Relaxed surfaces of Hf3N4 (C2/m)

Miller indices refer to the conventional cell with roughly a = 10.6 Å, b = 3.2 Å, c = 5.5 Å, beta = 100.0°. A slab's termination, or an adsorbate's site, needn't be the most stable one. Unless it was free, the lattice is the bulk crystal's, which may come from another functional.

A (001) slab (9 Hf and 12 N atoms), relaxed in r2SCAN:
21
Lattice="3.2008 0 0 1.6004 5.2894 0 0 0 29.5458" pbc="T T F"
N 1.6 1.901 7.54
Hf 3.2 3.045 7.993
N 1.6 4.588 8.745
Hf 1.6 0.668 9.258
N 3.201 2.205 9.917
Hf 1.6 3.551 10.846
N 3.201 4.912 11.189
N 1.6 3.377 12.929
Hf 3.2 4.735 13.281
N 3.201 0.819 14.175
Hf 1.6 2.254 14.773
N 3.201 3.689 15.371
Hf 1.601 5.062 16.264
N 1.6 1.131 16.617
N 1.601 4.885 18.357
Hf 1.601 0.957 18.7
N 3.201 2.304 19.629
Hf 1.601 3.84 20.288
N 3.201 5.209 20.801
Hf 3.201 1.463 21.553
N 1.601 2.607 22.006
